Relaxed structures from a DFT study of CHCHC adsorbed on Ru(0001)

They can include metastable forms and reference structures, such as a clean host or a free molecule. Learned potentials proposed many of the starting structures, and made any amorphous part.

A slab (C3H2Ru64), relaxed in rev-vdW-DF2 with the first 32 atoms held:
69
Lattice="10.8425 0 0 -5.4212 9.3898 0 0 0 22.5" pbc="T T F"
Ru 0 1.565 6
Ru 2.711 1.565 6
Ru 5.421 1.565 6
Ru 8.132 1.565 6
Ru -1.355 3.912 6
Ru 1.355 3.912 6
Ru 4.066 3.912 6
Ru 6.777 3.912 6
Ru -2.711 6.26 6
Ru 0 6.26 6
Ru 2.711 6.26 6
Ru 5.421 6.26 6
Ru -4.066 8.607 6
Ru -1.355 8.607 6
Ru 1.355 8.607 6
Ru 4.066 8.607 6
Ru 1.355 0.783 8.138
Ru 4.066 0.783 8.138
Ru 6.777 0.783 8.138
Ru 9.487 0.783 8.138
Ru 0 3.13 8.138
Ru 2.711 3.13 8.138
Ru 5.421 3.13 8.138
Ru 8.132 3.13 8.138
Ru -1.355 5.477 8.138
Ru 1.355 5.477 8.138
Ru 4.066 5.477 8.138
Ru 6.777 5.477 8.138
Ru -2.711 7.825 8.138
Ru 0 7.825 8.138
Ru 2.711 7.825 8.138
Ru 5.421 7.825 8.138
Ru -1.356 3.902 10.246
Ru 2.725 6.257 10.246
Ru -0.009 1.553 10.269
Ru 2.712 1.562 10.269
Ru 5.427 1.563 10.266
Ru 8.136 1.572 10.28
Ru 1.363 3.914 10.279
Ru 4.073 3.91 10.269
Ru 6.794 3.902 10.275
Ru -2.719 6.256 10.264
Ru 0.017 6.256 10.266
Ru 5.417 6.256 10.273
Ru -4.054 8.601 10.266
Ru -1.345 8.6 10.276
Ru 1.362 8.598 10.278
Ru 4.072 8.594 10.271
Ru 9.478 0.723 12.33
Ru 1.35 0.778 12.332
Ru 4.068 0.786 12.325
Ru 6.779 0.79 12.337
Ru 2.703 3.13 12.335
Ru 5.45 3.127 12.337
Ru 4.042 5.462 12.33
Ru 6.738 5.498 12.327
Ru -2.732 7.832 12.329
Ru 2.726 7.823 12.324
Ru 5.433 7.821 12.329
Ru -0.001 7.869 12.35
Ru 0.097 3.054 12.373
Ru 8.068 3.093 12.435
Ru 1.36 5.464 12.422
Ru -1.375 5.561 12.375
C -1.295 3.833 13.566
C 0.111 5.777 14.035
C -0.964 4.921 14.448
H 0.276 6.654 14.689
H -1.589 5.166 15.316

A slab (C3H2Ru64), relaxed in rev-vdW-DF2 with the first 32 atoms held:
69
Lattice="10.8425 0 0 -5.4212 9.3898 0 0 0 22.5" pbc="T T F"
Ru 0 1.565 6
Ru 2.711 1.565 6
Ru 5.421 1.565 6
Ru 8.132 1.565 6
Ru -1.355 3.912 6
Ru 1.355 3.912 6
Ru 4.066 3.912 6
Ru 6.777 3.912 6
Ru -2.711 6.26 6
Ru 0 6.26 6
Ru 2.711 6.26 6
Ru 5.421 6.26 6
Ru -4.066 8.607 6
Ru -1.355 8.607 6
Ru 1.355 8.607 6
Ru 4.066 8.607 6
Ru 1.355 0.783 8.138
Ru 4.066 0.783 8.138
Ru 6.777 0.783 8.138
Ru 9.487 0.783 8.138
Ru 0 3.13 8.138
Ru 2.711 3.13 8.138
Ru 5.421 3.13 8.138
Ru 8.132 3.13 8.138
Ru -1.355 5.477 8.138
Ru 1.355 5.477 8.138
Ru 4.066 5.477 8.138
Ru 6.777 5.477 8.138
Ru -2.711 7.825 8.138
Ru 0 7.825 8.138
Ru 2.711 7.825 8.138
Ru 5.421 7.825 8.138
Ru 8.133 1.558 10.244
Ru 4.075 3.905 10.242
Ru 1.355 8.629 10.226
Ru -0.006 1.556 10.278
Ru 2.721 1.563 10.282
Ru 5.425 1.562 10.276
Ru -1.348 3.905 10.264
Ru 1.371 3.902 10.268
Ru 6.785 3.91 10.28
Ru 5.426 6.242 10.27
Ru -2.707 6.259 10.268
Ru 0.011 6.259 10.266
Ru 2.725 6.256 10.282
Ru -4.046 8.62 10.254
Ru -1.345 8.598 10.273
Ru 4.068 8.611 10.267
Ru 1.391 0.815 12.341
Ru 4.091 0.771 12.334
Ru 6.795 0.778 12.321
Ru 0.001 3.146 12.329
Ru 2.728 3.149 12.329
Ru 5.427 3.147 12.327
Ru 8.153 3.11 12.329
Ru 1.325 5.444 12.33
Ru 6.822 5.447 12.339
Ru -1.353 5.478 12.327
Ru -2.681 7.817 12.324
Ru 0.027 7.824 12.326
Ru 9.519 0.777 12.435
Ru 2.649 7.775 12.388
Ru 5.512 7.84 12.4
Ru 4.065 5.487 12.451
C 3.988 7.102 13.689
C 5.021 9.288 14.056
C 4.815 7.936 14.505
H 0.298 0.483 14.685
H 5.367 7.536 15.365
